Relaxed structures from a DFT study of a free-standing (111) film of 4 cation layers cut from non-polar orthorhombic (Pbcn) HfO2; indexed on a 4.9 × 5.7 × 5.2 Å cell, bare

They can include metastable forms, forms that only their symmetry keeps from distorting, and reference structures, such as a clean host or a free molecule. Many lattices were held, and may come from another functional. Learned potentials proposed many of the starting structures, and made any amorphous part.

A film (16 Hf and 32 O atoms), relaxed in r2SCAN+rVV10:
48
Lattice="7.1478 0 0 -3.3584 6.7313 0 0 0 24.6" pbc="T T F"
O 0.851 2.136 6.994
O 3.131 0.235 7.241
O 5.083 2.782 7.206
O 3.253 6.124 7.485
Hf 1.218 0.427 7.901
Hf 4.847 0.81 7.974
Hf -0.248 3.339 8.166
Hf 3.63 4.07 8.233
O 1.6 4.121 8.64
O -1.666 4.971 8.577
O -0.459 1.548 9.088
O 3.782 2.234 9.215
O 1.206 6.577 9.744
O 1.71 0.499 9.941
O 3.506 4.801 10.163
O -0.276 3.792 10.38
Hf 1.526 4.816 10.691
Hf -1.779 5.271 10.801
Hf 3.5 1.251 10.973
Hf 0.17 1.693 11.074
O 2.007 2.714 11.39
O 5.354 1.68 11.595
O -0.036 6.011 11.842
O -2.856 6.696 12.063
O 4.925 4.281 12.537
O 2.106 4.965 12.758
O 0.074 2.566 13.005
O 3.421 1.531 13.211
Hf 5.258 2.553 13.526
Hf 1.927 2.994 13.627
Hf 3.848 5.706 13.8
Hf 0.543 6.161 13.909
O 5.704 0.453 14.22
O -1.437 6.175 14.437
O 3.718 3.746 14.659
O 0.864 4.4 14.857
O 1.645 2.011 15.385
O -1.262 2.697 15.512
O 3.827 0.125 15.96
O 3.735 6.006 16.023
Hf 1.797 0.175 16.367
Hf 5.676 0.906 16.434
Hf 0.581 3.435 16.627
Hf 4.209 3.818 16.699
O -1.184 4.853 17.115
O 0.344 1.464 17.394
O 2.297 4.009 17.36
O 4.577 2.109 17.606

A film (16 Hf and 32 O atoms), relaxed in r2SCAN+rVV10:
48
Lattice="7.1478 0 0 -3.3584 6.7313 0 0 0 25.2" pbc="T T F"
O 1.317 1.584 7.019
O 5.506 2.206 7.144
O 0.386 6.383 7.205
O 3.674 5.796 7.673
Hf 0.188 2.911 7.934
Hf -1.484 6.587 7.883
Hf 5.343 0.361 8.07
Hf 4.047 3.652 8.216
O -1.249 4.482 8.16
O 1.931 3.824 8.642
O 3.91 1.766 9.003
O -0.244 1.529 9.277
O -1.264 6.657 9.874
O 1.62 6.334 10.019
O 4.021 4.254 10.187
Hf 1.985 4.454 10.678
O -0.007 3.88 10.768
Hf 3.644 1.08 10.873
O 2.083 2.353 11.202
Hf -1.558 5.119 11.207
Hf 0.128 1.731 11.255
O 5.261 1.927 11.741
O -3.056 6.556 11.903
O -0.202 6.351 12.281
O 2.216 4.636 12.748
O -2.091 4.422 13.072
O 0.163 2.353 13.284
Hf 5.298 2.543 13.784
Hf 3.602 5.855 13.755
O 3.319 1.963 13.867
O 5.442 0.401 14.18
Hf 1.727 3.221 14.227
Hf 0.119 6.559 14.312
O -1.957 6.719 14.791
O 0.363 4.682 14.964
O 3.205 4.452 15.224
O 5.607 2.772 15.757
O 1.309 2.505 16.102
O 3.511 0.445 16.348
Hf 1.469 0.571 16.698
Hf -0.051 4.022 17
O 6.683 0.037 17.051
Hf 5.156 1.543 17.229
Hf 3.397 4.591 17.21
O -1.706 5.272 17.351
O 1.539 4.816 17.827
O 3.765 2.78 17.928
O -0.547 2.531 18.181

A film (16 Hf and 32 O atoms), relaxed in r2SCAN+rVV10:
48
Lattice="7.1478 0 0 -3.3584 6.7313 0 0 0 25.4" pbc="T T F"
O 6.004 1.686 7.012
O 1.68 1.457 7.285
O 0.546 6.146 7.369
O 3.786 5.698 7.849
Hf 0.279 2.691 7.974
Hf -1.312 6.369 7.98
O -1.255 4.19 8.135
Hf 5.49 0.213 8.202
Hf 3.955 3.677 8.504
O 1.916 3.802 8.859
O 4.13 1.738 9.082
O -0.185 1.479 9.456
O -1.124 6.506 9.964
O 1.705 6.286 10.243
O 4.03 4.255 10.412
Hf 1.956 4.409 10.901
Hf 3.705 1.03 10.951
O -0.016 3.857 11.038
O 2.106 2.275 11.303
Hf 0.121 1.724 11.429
Hf -1.538 5.131 11.447
O 5.249 1.901 11.926
O -3.007 6.559 12.103
O -0.175 6.377 12.453
O 2.242 4.598 12.947
O -2.074 4.415 13.297
O 0.176 2.342 13.475
Hf 5.304 2.519 13.971
Hf 3.605 5.844 13.953
O 3.32 1.968 14.098
O 5.441 0.386 14.362
Hf 1.721 3.212 14.448
Hf 0.111 6.565 14.499
O -1.963 6.719 14.988
O 0.362 4.688 15.158
O 3.192 4.468 15.435
O 5.611 2.764 15.945
O 1.296 2.505 16.319
O 3.509 0.44 16.541
Hf 1.47 0.565 16.896
Hf -0.064 4.029 17.199
O 6.68 0.052 17.264
Hf 5.147 1.551 17.426
Hf 3.38 4.604 17.419
O -1.718 5.275 17.551
O 1.522 4.827 18.031
O 3.745 2.784 18.115
O -0.578 2.555 18.388
